Relaxed structures from a DFT study of a single Cu adatom on Cu(100) with Co in a quarter of its top layer

They can include metastable forms and reference structures, such as a clean host or a free molecule. Learned potentials proposed many of the starting structures, and made any amorphous part.

A clean slab (Co4Cu76), relaxed in r2SCAN+rVV10 with the first 32 atoms held:
80
Lattice="10.0709 0 0 0 10.0709 0 0 0 22.6" pbc="T T F"
Cu -0.001 0 2
Cu 2.517 0 2
Cu 5.035 0 2
Cu 7.553 0 2
Cu -0.001 2.518 2
Cu 2.517 2.518 2
Cu 5.035 2.518 2
Cu 7.553 2.518 2
Cu -0.001 5.035 2
Cu 2.517 5.035 2
Cu 5.035 5.035 2
Cu 7.553 5.035 2
Cu -0.001 7.553 2
Cu 2.517 7.553 2
Cu 5.035 7.553 2
Cu 7.553 7.553 2
Cu 1.258 1.259 3.78
Cu 3.776 1.259 3.78
Cu 6.294 1.259 3.78
Cu 8.811 1.259 3.78
Cu 1.258 3.776 3.78
Cu 3.776 3.776 3.78
Cu 6.294 3.776 3.78
Cu 8.811 3.776 3.78
Cu 1.258 6.294 3.78
Cu 3.776 6.294 3.78
Cu 6.294 6.294 3.78
Cu 8.811 6.294 3.78
Cu 1.258 8.812 3.78
Cu 3.776 8.812 3.78
Cu 6.294 8.812 3.78
Cu 8.811 8.812 3.78
Cu -0.001 0 5.571
Cu 2.517 0 5.565
Cu 5.035 0 5.571
Cu 7.553 0 5.565
Cu -0.001 2.518 5.565
Cu 2.517 2.518 5.565
Cu 5.035 2.518 5.565
Cu 7.553 2.518 5.565
Cu -0.001 5.035 5.571
Cu 2.517 5.035 5.565
Cu 5.035 5.035 5.571
Cu 7.553 5.035 5.565
Cu -0.001 7.553 5.565
Cu 2.517 7.553 5.565
Cu 5.035 7.553 5.565
Cu 7.553 7.553 5.565
Cu 1.259 1.259 7.359
Cu 3.776 1.259 7.359
Cu 6.294 1.259 7.359
Cu 8.811 1.259 7.359
Cu 1.259 3.776 7.359
Cu 3.776 3.776 7.359
Cu 6.294 3.776 7.359
Cu 8.811 3.776 7.359
Cu 1.259 6.294 7.359
Cu 3.776 6.294 7.359
Cu 6.294 6.294 7.359
Cu 8.811 6.294 7.359
Cu 1.259 8.811 7.359
Cu 3.776 8.811 7.359
Cu 6.294 8.811 7.359
Cu 8.811 8.811 7.359
Co -0.001 0 9.116
Cu 2.517 0 9.099
Co 5.035 0 9.116
Cu 7.553 0 9.099
Cu -0.001 2.518 9.099
Cu 2.517 2.518 9.098
Cu 5.035 2.517 9.099
Cu 7.553 2.518 9.098
Co -0.001 5.035 9.116
Cu 2.517 5.035 9.099
Co 5.035 5.035 9.116
Cu 7.553 5.035 9.099
Cu -0.001 7.553 9.099
Cu 2.517 7.553 9.098
Cu 5.035 7.553 9.099
Cu 7.553 7.553 9.098

A clean slab (Co4Cu76), relaxed in PBEsol with the first 32 atoms held:
80
Lattice="10.08 0 0 0 10.08 0 0 0 22.6203" pbc="T T F"
Cu -0.001 0 2.002
Cu 2.519 0 2.002
Cu 5.039 0 2.002
Cu 7.559 0 2.002
Cu -0.001 2.52 2.002
Cu 2.519 2.52 2.002
Cu 5.039 2.52 2.002
Cu 7.559 2.52 2.002
Cu -0.001 5.04 2.002
Cu 2.519 5.04 2.002
Cu 5.039 5.04 2.002
Cu 7.559 5.04 2.002
Cu -0.001 7.56 2.002
Cu 2.519 7.56 2.002
Cu 5.039 7.56 2.002
Cu 7.559 7.56 2.002
Cu 1.259 1.26 3.784
Cu 3.779 1.26 3.784
Cu 6.299 1.26 3.784
Cu 8.819 1.26 3.784
Cu 1.259 3.78 3.784
Cu 3.779 3.78 3.784
Cu 6.299 3.78 3.784
Cu 8.819 3.78 3.784
Cu 1.259 6.3 3.784
Cu 3.779 6.3 3.784
Cu 6.299 6.3 3.784
Cu 8.819 6.3 3.784
Cu 1.259 8.82 3.784
Cu 3.779 8.82 3.784
Cu 6.299 8.82 3.784
Cu 8.819 8.82 3.784
Cu -0.001 0 5.569
Cu 2.519 0 5.567
Cu 5.039 0 5.57
Cu 7.559 0 5.567
Cu -0.001 2.52 5.567
Cu 2.519 2.52 5.567
Cu 5.039 2.52 5.567
Cu 7.559 2.52 5.567
Cu -0.001 5.04 5.57
Cu 2.519 5.04 5.567
Cu 5.039 5.04 5.569
Cu 7.559 5.04 5.567
Cu -0.001 7.56 5.567
Cu 2.519 7.56 5.567
Cu 5.039 7.56 5.567
Cu 7.559 7.56 5.567
Cu 1.26 1.26 7.359
Cu 3.779 1.26 7.359
Cu 6.3 1.26 7.359
Cu 8.819 1.26 7.359
Cu 1.26 3.779 7.359
Cu 3.779 3.779 7.359
Cu 6.3 3.779 7.359
Cu 8.819 3.779 7.359
Cu 1.26 6.3 7.359
Cu 3.779 6.3 7.359
Cu 6.3 6.3 7.359
Cu 8.819 6.3 7.359
Cu 1.26 8.819 7.359
Cu 3.779 8.819 7.359
Cu 6.3 8.819 7.359
Cu 8.819 8.819 7.359
Co -0.001 0 9.038
Co 5.039 0 9.038
Co -0.001 5.04 9.038
Co 5.039 5.04 9.038
Cu 2.519 0 9.095
Cu 7.559 0 9.095
Cu -0.001 2.52 9.095
Cu 2.519 2.52 9.097
Cu 5.039 2.52 9.095
Cu 7.559 2.52 9.097
Cu 2.519 5.04 9.095
Cu 7.559 5.04 9.095
Cu -0.001 7.56 9.095
Cu 2.519 7.56 9.097
Cu 5.039 7.56 9.095
Cu 7.559 7.56 9.097

A clean slab (Co4Cu76), relaxed in RPBE with the first 32 atoms held:
80
Lattice="10.3891 0 0 0 10.3891 0 0 0 23.3142" pbc="T T F"
Cu -0.001 0 2.063
Cu 2.597 0 2.063
Cu 5.194 0 2.063
Cu 7.791 0 2.063
Cu -0.001 2.597 2.063
Cu 2.597 2.597 2.063
Cu 5.194 2.597 2.063
Cu 7.791 2.597 2.063
Cu -0.001 5.194 2.063
Cu 2.597 5.194 2.063
Cu 5.194 5.194 2.063
Cu 7.791 5.194 2.063
Cu -0.001 7.792 2.063
Cu 2.597 7.792 2.063
Cu 5.194 7.792 2.063
Cu 7.791 7.792 2.063
Cu 1.298 1.298 3.9
Cu 3.895 1.298 3.9
Cu 6.493 1.298 3.9
Cu 9.09 1.298 3.9
Cu 1.298 3.896 3.9
Cu 3.895 3.896 3.9
Cu 6.493 3.896 3.9
Cu 9.09 3.896 3.9
Cu 1.298 6.493 3.9
Cu 3.895 6.493 3.9
Cu 6.493 6.493 3.9
Cu 9.09 6.493 3.9
Cu 1.298 9.09 3.9
Cu 3.895 9.09 3.9
Cu 6.493 9.09 3.9
Cu 9.09 9.09 3.9
Cu -0.001 0 5.742
Cu 2.597 0 5.737
Cu 5.194 0 5.743
Cu 7.791 0 5.737
Cu -0.001 2.597 5.737
Cu 2.597 2.597 5.739
Cu 5.194 2.597 5.737
Cu 7.791 2.597 5.739
Cu -0.001 5.194 5.743
Cu 2.597 5.194 5.737
Cu 5.194 5.194 5.742
Cu 7.791 5.194 5.737
Cu -0.001 7.792 5.737
Cu 2.597 7.792 5.739
Cu 5.194 7.792 5.737
Cu 7.791 7.792 5.739
Cu 1.298 1.299 7.587
Cu 3.895 1.299 7.587
Cu 6.493 1.299 7.587
Cu 9.089 1.299 7.587
Cu 1.298 3.895 7.587
Cu 3.895 3.895 7.587
Cu 6.493 3.895 7.587
Cu 9.089 3.895 7.587
Cu 1.298 6.493 7.587
Cu 3.895 6.493 7.587
Cu 6.493 6.493 7.587
Cu 9.089 6.493 7.587
Cu 1.298 9.09 7.587
Cu 3.895 9.09 7.587
Cu 6.493 9.09 7.587
Cu 9.089 9.09 7.587
Co -0.001 0 9.329
Co 5.194 0 9.329
Co -0.001 5.194 9.329
Co 5.194 5.194 9.329
Cu 2.597 0 9.379
Cu 7.791 0 9.379
Cu -0.001 2.597 9.379
Cu 2.597 2.597 9.374
Cu 5.194 2.597 9.379
Cu 7.791 2.597 9.374
Cu 2.597 5.194 9.379
Cu 7.791 5.194 9.379
Cu -0.001 7.792 9.379
Cu 2.597 7.792 9.374
Cu 5.194 7.792 9.379
Cu 7.791 7.792 9.374
